Relaxed structures: LaCu4Al8

In LaCu4Al8, one Al atom in 16 (14-fold site) was replaced by Zn or Cd. All runs used one cell of 26 atoms, in which the atoms and the lattice relaxed.

LaCu4Al8 (C2/m), relaxed in r2SCAN:
{"group": "C2/m", "cell": {"a": 10.246, "b": 8.841, "c": 5.131, "beta": 119.97}, "sites": [["Al", "4g", 0, 0.3501, 0], ["Al", "4h", 0, 0.2236, 0.5], ["Al", "4i", 0.1502, 0.5, 0.6505], ["Al", "4i", 0.2235, 0, 0.7234], ["Cu", "4e", 0.25, 0.25, 0], ["Cu", "4f", 0.25, 0.25, 0.5], ["La", "2a", 0, 0, 0]]}

LaCu4Al8 (C2/m), relaxed in PBEsol:
{"group": "C2/m", "cell": {"a": 10.219, "b": 8.815, "c": 5.122, "beta": 120.02}, "sites": [["Al", "4g", 0, 0.3489, 0], ["Al", "4h", 0, 0.2223, 0.5], ["Al", "4i", 0.1514, 0.5, 0.6516], ["Al", "4i", 0.2223, 0, 0.7221], ["Cu", "4e", 0.25, 0.25, 0], ["Cu", "4f", 0.25, 0.25, 0.5], ["La", "2a", 0, 0, 0]]}

LaCu4Al8 (C2/m), relaxed in r2SCAN+D4+SOC:
{"group": "C2/m", "cell": {"a": 10.203, "b": 8.808, "c": 5.11, "beta": 119.98}, "sites": [["Al", "4g", 0, 0.35, 0], ["Al", "4h", 0, 0.2233, 0.5], ["Al", "4i", 0.1503, 0.5, 0.6506], ["Al", "4i", 0.2232, 0, 0.7231], ["Cu", "4e", 0.25, 0.25, 0], ["Cu", "4f", 0.25, 0.25, 0.5], ["La", "2a", 0, 0, 0]]}

Zn substituting for Al (14-fold site) in LaCu4Al8 (C2/m), 1 in 16, relaxed in r2SCAN:
26
Lattice="4.4192 -4.4217 -2.5715 -4.4192 -4.4217 2.5715 -4.4136 4.4217 -7.7047" pbc="T T T"
Al -0.015 -2.005 -7.706
Al -1.961 0 -7.708
Cu -2.22 -2.194 -6.414
Cu 2.211 -2.21 -6.424
Cu -2.22 2.194 -6.414
Al -2.444 -4.422 -5.154
Al 0 -3.095 -5.134
Al -4.435 -2.417 -5.134
La -8.817 0 -5.131
Zn -5.725 0 -5.124
Al -3.1 0 -5.134
La 0.001 0 -5.14
Cu -2.208 -2.211 -3.852
Al -1.329 -4.422 -2.573
Al 1.336 -4.422 -2.574
Al 0.008 -1.97 -2.571
Al -4.419 -1.327 -2.563
Al -1.972 0 -2.568
Cu -2.201 -6.63 -1.284
Cu 2.204 -6.618 -1.292
Cu -2.201 -2.213 -1.284
Cu 2.204 -2.226 -1.292
Al 0.004 -5.75 -0.005
Al -2.421 -4.422 0.022
Al 0.004 -3.094 -0.005
Al -4.411 -2.452 0.001

Zn substituting for Al (14-fold site) in LaCu4Al8 (C2/m), 1 in 16, relaxed in PBEsol:
26
Lattice="4.4062 -4.406 -2.5652 -4.4062 -4.406 2.5652 -4.4006 4.406 -7.686" pbc="T T T"
Al -0.016 -1.989 -7.686
Al -1.944 0 -7.689
Cu -2.214 -2.189 -6.4
Cu 2.205 -2.201 -6.409
Cu -2.214 2.189 -6.4
Al -2.448 -4.406 -5.146
Al 0 -3.075 -5.124
Al -4.422 -2.417 -5.121
La -8.79 0 -5.118
Zn -5.716 0 -5.112
Al -3.081 0 -5.123
La 0.001 0 -5.128
Cu -2.202 -2.205 -3.844
Al -1.336 -4.406 -2.567
Al 1.343 -4.406 -2.568
Al 0.008 -1.951 -2.565
Al -4.406 -1.331 -2.559
Al -1.956 0 -2.562
Cu -2.194 -6.605 -1.281
Cu 2.197 -6.596 -1.288
Cu -2.194 -2.207 -1.281
Cu 2.197 -2.216 -1.288
Al 0.004 -5.739 -0.003
Al -2.422 -4.406 0.027
Al 0.004 -3.073 -0.003
Al -4.398 -2.455 0

Zn substituting for Al (14-fold site) in LaCu4Al8 (C2/m), 1 in 16, relaxed in r2SCAN+D4+SOC:
26
Lattice="4.403 -4.4046 -2.5598 -4.403 -4.4046 2.5598 -4.3977 4.4046 -7.6704" pbc="T T T"
Al -0.015 -1.993 -7.671
Al -1.951 0 -7.674
Cu -2.212 -2.186 -6.386
Cu 2.203 -2.202 -6.395
Cu -2.212 2.186 -6.386
Al -2.438 -4.405 -5.132
Al 0 -3.083 -5.112
Al -4.418 -2.411 -5.111
La -8.785 0 -5.109
Zn -5.704 0 -5.101
Al -3.089 0 -5.112
La 0.001 0 -5.117
Cu -2.2 -2.203 -3.835
Al -1.324 -4.405 -2.562
Al 1.331 -4.405 -2.563
Al 0.008 -1.959 -2.56
Al -4.403 -1.321 -2.552
Al -1.962 0 -2.557
Cu -2.193 -6.604 -1.279
Cu 2.196 -6.593 -1.286
Cu -2.193 -2.205 -1.279
Cu 2.196 -2.217 -1.286
Al 0.004 -5.727 -0.005
Al -2.414 -4.405 0.023
Al 0.004 -3.082 -0.005
Al -4.395 -2.446 0

Cd substituting for Al (14-fold site) in LaCu4Al8 (C2/m), 1 in 16, relaxed in r2SCAN:
26
Lattice="4.4485 -4.4409 -2.5858 -4.4485 -4.4409 2.5858 -4.4406 4.4409 -7.7439" pbc="T T T"
Al 0.006 -1.968 -7.746
Al -1.982 0 -7.747
Cu -2.236 -2.165 -6.428
Cu -2.236 2.165 -6.428
Al -4.443 -2.473 -5.16
Cd -5.769 0 -5.154
Al -2.469 -4.441 -5.144
Al 0.006 -3.105 -5.149
Al -3.053 0 -5.149
Cu -2.214 -6.659 -3.864
Cu -2.214 -2.223 -3.864
La -4.435 -4.441 -2.57
Al -1.335 -4.441 -2.583
Al 1.332 -4.441 -2.599
La 4.422 -4.441 -2.595
Al 0.007 -1.98 -2.584
Al -4.443 -1.336 -2.564
Al -1.989 0 -2.581
Cu -2.217 -6.661 -1.296
Cu 2.209 -6.604 -1.321
Cu 2.209 -2.278 -1.321
Cu -2.217 -2.221 -1.296
Al 0.003 -5.778 -0.016
Al -2.457 -4.441 -0.015
Al 0.003 -3.104 -0.016
Al -4.442 -2.461 0.002

Cd substituting for Al (14-fold site) in LaCu4Al8 (C2/m), 1 in 16, relaxed in PBEsol:
26
Lattice="4.4344 -4.4254 -2.5784 -4.4344 -4.4254 2.5784 -4.426 4.4254 -7.721" pbc="T T T"
Al 0.003 -1.953 -7.723
Al -1.966 0 -7.725
Cu -2.23 -2.16 -6.411
Cu -2.23 2.16 -6.411
Al -2.468 -4.425 -5.135
Al 0.006 -3.084 -5.138
Al -4.431 -2.472 -5.144
Cd -5.751 0 -5.139
Al -3.034 0 -5.134
Cu -2.207 -6.634 -3.854
Cu -2.207 -2.216 -3.854
La -4.421 -4.425 -2.565
Al -1.341 -4.425 -2.574
Al 1.337 -4.425 -2.592
La 4.409 -4.425 -2.585
Al 0.007 -1.961 -2.577
Al -4.428 -1.341 -2.56
Al -1.972 0 -2.572
Cu -2.209 -6.636 -1.291
Cu 2.201 -6.583 -1.316
Cu 2.201 -2.267 -1.316
Cu -2.209 -2.215 -1.291
Al 0.002 -5.768 -0.012
Al -2.459 -4.425 -0.008
Al 0.002 -3.083 -0.012
Al -4.428 -2.465 0.002

Cd substituting for Al (14-fold site) in LaCu4Al8 (C2/m), 1 in 16, relaxed in r2SCAN+D4+SOC:
26
Lattice="4.4319 -4.4235 -2.5742 -4.4319 -4.4235 2.5742 -4.4243 4.4235 -7.7094" pbc="T T T"
Al 0.005 -1.956 -7.711
Al -1.972 0 -7.713
Cu -2.228 -2.157 -6.4
Cu -2.228 2.157 -6.4
Al -2.462 -4.423 -5.121
Al 0.006 -3.093 -5.127
Al -4.427 -2.467 -5.137
Cd -5.746 0 -5.132
Al -3.042 0 -5.126
Cu -2.206 -6.633 -3.847
Cu -2.206 -2.214 -3.847
La -4.419 -4.423 -2.559
Al -1.33 -4.423 -2.571
Al 1.327 -4.423 -2.587
La 4.406 -4.423 -2.583
Al 0.007 -1.968 -2.573
Al -4.426 -1.33 -2.553
Al -1.979 0 -2.569
Cu -2.208 -6.634 -1.29
Cu 2.2 -6.579 -1.315
Cu 2.2 -2.268 -1.315
Cu -2.208 -2.212 -1.29
Al 0.003 -5.755 -0.016
Al -2.451 -4.423 -0.014
Al 0.003 -3.092 -0.016
Al -4.425 -2.455 0.002
